Relaxed crystal structures

Sr3Cu2O4I2 (I4/mmm), relaxed in r2SCAN+rVV10:
{"group": "I4/mmm", "cell": {"a": 3.967, "c": 26.817}, "sites": [["Sr", "2a", 0, 0, 0], ["Sr", "4e", 0, 0, 0.1248], ["Cu", "4e", 0, 0, 0.4366], ["O", "8g", 0, 0.5, 0.0637], ["I", "4e", 0, 0, 0.3095]]}

SrCuIO6 (P312), relaxed in r2SCAN+rVV10:
{"group": "P312", "cell": {"a": 5.105, "c": 5.362}, "sites": [["Sr", "1a", 0, 0, 0], ["Cu", "1d", "1/3", "2/3", 0.5], ["I", "1f", "2/3", "1/3", 0.5], ["O", "6l", 0.3839, 0.0144, 0.2995]]}

Cu2IO6 (C2/m), relaxed in r2SCAN+rVV10:
{"group": "C2/m", "cell": {"a": 5.226, "b": 8.841, "c": 4.572, "beta": 91.3}, "sites": [["Cu", "4g", 0, 0.3326, 0], ["I", "2a", 0, 0, 0], ["O", "4i", 0.3117, 0, 0.7882], ["O", "8j", 0.1531, 0.158, 0.2228]]}

Sr4Cu5O10 (P-1), relaxed in r2SCAN+rVV10:
{"group": "P-1", "cell": {"a": 13.983, "b": 3.786, "c": 5.573, "alpha": 83.56, "beta": 75.56, "gamma": 65.14}, "sites": [["Cu", "1a", 0, 0, 0], ["Cu", "2i", 0.1952, 0.034, 0.0033], ["Cu", "2i", 0.4001, 0.0127, -0.0058], ["Sr", "2i", 0.1245, 0.5138, 0.5045], ["Sr", "2i", 0.3785, 0.4962, 0.4912], ["O", "2i", 0.0682, 0.1135, 0.2392], ["O", "2i", 0.2717, 0.0146, 0.2295], ["O", "2i", 0.4866, -0.1157, 0.24], ["O", "2i", 0.6911, -0.0601, 0.2326], ["O", "2i", 0.8686, 0.041, 0.2226]]}

Cu2IO6 (C2), relaxed in r2SCAN+rVV10:
{"group": "C2", "cell": {"a": 5.1, "b": 8.421, "c": 4.477, "beta": 96.01}, "sites": [["Cu", "2b", 0, 0, 0.5], ["I", "2a", 0, 0.3303, 0], ["Cu", "2a", 0, 0.6654, 0], ["O", "4c", 0.3735, 0.9906, 0.2316], ["O", "4c", 0.846, 0.1722, 0.2332], ["O", "4c", 0.8304, 0.8223, 0.2428]]}

Cu2IO6 (P42/mnm), relaxed in r2SCAN+rVV10:
{"group": "P4_2/mnm", "cell": {"a": 4.567, "c": 8.957}, "sites": [["Cu", "4e", 0, 0, 0.334], ["I", "2a", 0, 0, 0], ["O", "4f", 0.2956, 0.2956, 0], ["O", "8j", 0.3088, 0.3088, 0.3391]]}

Cu2IO6 (P2/m), relaxed in r2SCAN+rVV10:
{"group": "P2/m", "cell": {"a": 5.012, "b": 8.662, "c": 4.461, "beta": 95.32}, "sites": [["I", "1a", 0, 0, 0], ["I", "1e", 0.5, 0.5, 0], ["Cu", "2i", 0, 0.3272, 0], ["Cu", "2l", 0.5, 0.1748, 0.5], ["O", "2m", 0.3271, 0, 0.2708], ["O", "2n", 0.8336, 0.5, 0.2256], ["O", "4o", 0.8571, 0.1598, 0.221], ["O", "4o", 0.3485, 0.3453, 0.2382]]}

Cu2IO6 (P2), relaxed in r2SCAN+rVV10:
{"group": "P2", "cell": {"a": 5.118, "b": 8.245, "c": 4.484, "beta": 96.44}, "sites": [["I", "1a", 0, 0.994, 0], ["I", "1c", 0.5, 0.5257, 0], ["Cu", "1a", 0, 0.3426, 0], ["Cu", "1d", 0.5, 0.8404, 0.5], ["Cu", "1b", 0, 0.6755, 0.5], ["Cu", "1d", 0.5, 0.1935, 0.5], ["O", "2e", 0.3398, 1.0072, 0.2607], ["O", "2e", 0.8687, 0.1648, 0.2192], ["O", "2e", 0.8527, 0.8447, 0.2386], ["O", "2e", 0.829, 0.5081, 0.2369], ["O", "2e", 0.3468, 0.3603, 0.2302], ["O", "2e", 0.3509, 0.6777, 0.25]]}

Cu2IO6 (C2/c), relaxed in r2SCAN+rVV10:
{"group": "C2/c", "cell": {"a": 5.101, "b": 8.428, "c": 8.923, "beta": 95.68}, "sites": [["Cu", "4a", 0, 0, 0], ["I", "4e", 0, 0.3339, 0.25], ["Cu", "4e", 0, 0.669, 0.25], ["O", "8f", 0.3732, 0.9943, 0.3664], ["O", "8f", 0.8465, 0.1767, 0.3676], ["O", "8f", 0.8299, 0.8271, 0.3708]]}

Cu2IO6 (C2/c), relaxed in r2SCAN+rVV10:
{"group": "C2/c", "cell": {"a": 5.217, "b": 8.356, "c": 8.92, "beta": 94.34}, "sites": [["Cu", "4a", 0, 0, 0], ["I", "4e", 0, 0.3089, 0.25], ["Cu", "4e", 0, 0.6503, 0.25], ["O", "8f", 0.6444, 0.9848, 0.3678], ["O", "8f", 0.152, 0.1584, 0.3808], ["O", "8f", 0.1952, 0.8068, 0.3545]]}

Cu2IO6 (C2/c), relaxed in r2SCAN+rVV10:
{"group": "C2/c", "cell": {"a": 4.914, "b": 8.746, "c": 8.878, "beta": 90.83}, "sites": [["Cu", "4a", 0, 0, 0], ["I", "4e", 0, 0.3552, 0.25], ["Cu", "4e", 0, 0.6875, 0.25], ["O", "8f", 0.6547, 0.0148, 0.3674], ["O", "8f", 0.1719, 0.2053, 0.3656], ["O", "8f", 0.182, 0.8478, 0.3716]]}

Cu2IO6 (C2), relaxed in r2SCAN+rVV10:
{"group": "C2", "cell": {"a": 4.932, "b": 8.693, "c": 8.903, "beta": 91.53}, "sites": [["Cu", "4c", 0.0126, 0, 0.2495], ["I", "2a", 0, 0.354, 0], ["Cu", "2a", 0, 0.6859, 0], ["I", "2b", 0, 0.3114, 0.5], ["Cu", "2b", 0, 0.6439, 0.5], ["O", "4c", 0.656, 0.0138, 0.1182], ["O", "4c", 0.1746, 0.2026, 0.1151], ["O", "4c", 0.1835, 0.8462, 0.1202], ["O", "4c", 0.6508, 0.9753, 0.6183], ["O", "4c", 0.1697, 0.1562, 0.6218], ["O", "4c", 0.1901, 0.8033, 0.6133]]}

SrCuIO6 (R3), relaxed in r2SCAN+rVV10:
{"group": "R3", "cell": {"a": 5.098, "c": 16.883}, "sites": [["Sr", "3a", 0, 0, 0.158], ["Cu", "3a", 0, 0, 0.3411], ["I", "3a", 0, 0, 0.669], ["O", "9b", 0.3791, 0.0109, 0.9409], ["O", "9b", 0.9825, 0.6102, 0.069]]}

SrCuIO6 (R3), relaxed in r2SCAN:
{"group": "R3", "cell": {"a": 5.13, "c": 17.42}, "sites": [["Sr", "3a", 0, 0, 0.1507], ["I", "3a", 0, 0, 0.3383], ["Cu", "3a", 0, 0, 0.6669], ["O", "9b", 0.6131, 0.9792, 0.9413], ["O", "9b", 0.0119, 0.391, 0.0667]]}

SrCuIO6 (P2/m), relaxed in r2SCAN:
{"group": "P2/m", "cell": {"a": 5.028, "b": 9.137, "c": 5.4, "beta": 92.29}, "sites": [["I", "1a", 0, 0, 0], ["I", "1e", 0.5, 0.5, 0], ["Cu", "2i", 0, 0.3267, 0], ["Sr", "2l", 0.5, 0.1873, 0.5], ["O", "2m", 0.2976, 0, 0.2114], ["O", "2n", 0.8206, 0.5, 0.1963], ["O", "4o", 0.8666, 0.159, 0.1928], ["O", "4o", 0.336, 0.3563, 0.1877]]}

Cu2IO6 (P21212), relaxed in r2SCAN:
{"group": "P2_12_12", "cell": {"a": 4.551, "b": 4.953, "c": 8.435}, "sites": [["I", "2a", 0, 0, 0.7554], ["Cu", "2a", 0, 0, 0.104], ["Cu", "2b", 0, 0.5, 0.5633], ["O", "4c", 0.2344, 0.3161, 0.7348], ["O", "4c", 0.2264, 0.8501, 0.9173], ["O", "4c", 0.2273, 0.8286, 0.5938]]}

SrCuIO6 (R3), relaxed in r2SCAN+rVV10:
{"group": "R3", "cell": {"a": 5.104, "c": 33.455}, "sites": [["Sr", "3a", 0, 0, 0.0804], ["Sr", "3a", 0, 0, 0.2405], ["I", "3a", 0, 0, 0.3366], ["I", "3a", 0, 0, 0.4957], ["Cu", "3a", 0, 0, 0.6671], ["Cu", "3a", 0, 0, 0.8292], ["O", "9b", 0.6146, 0.9798, 0.9697], ["O", "9b", 0.0107, 0.3869, 0.0349], ["O", "9b", 0.6201, 0.9851, 0.1309], ["O", "9b", 0.0139, 0.3894, 0.1952]]}
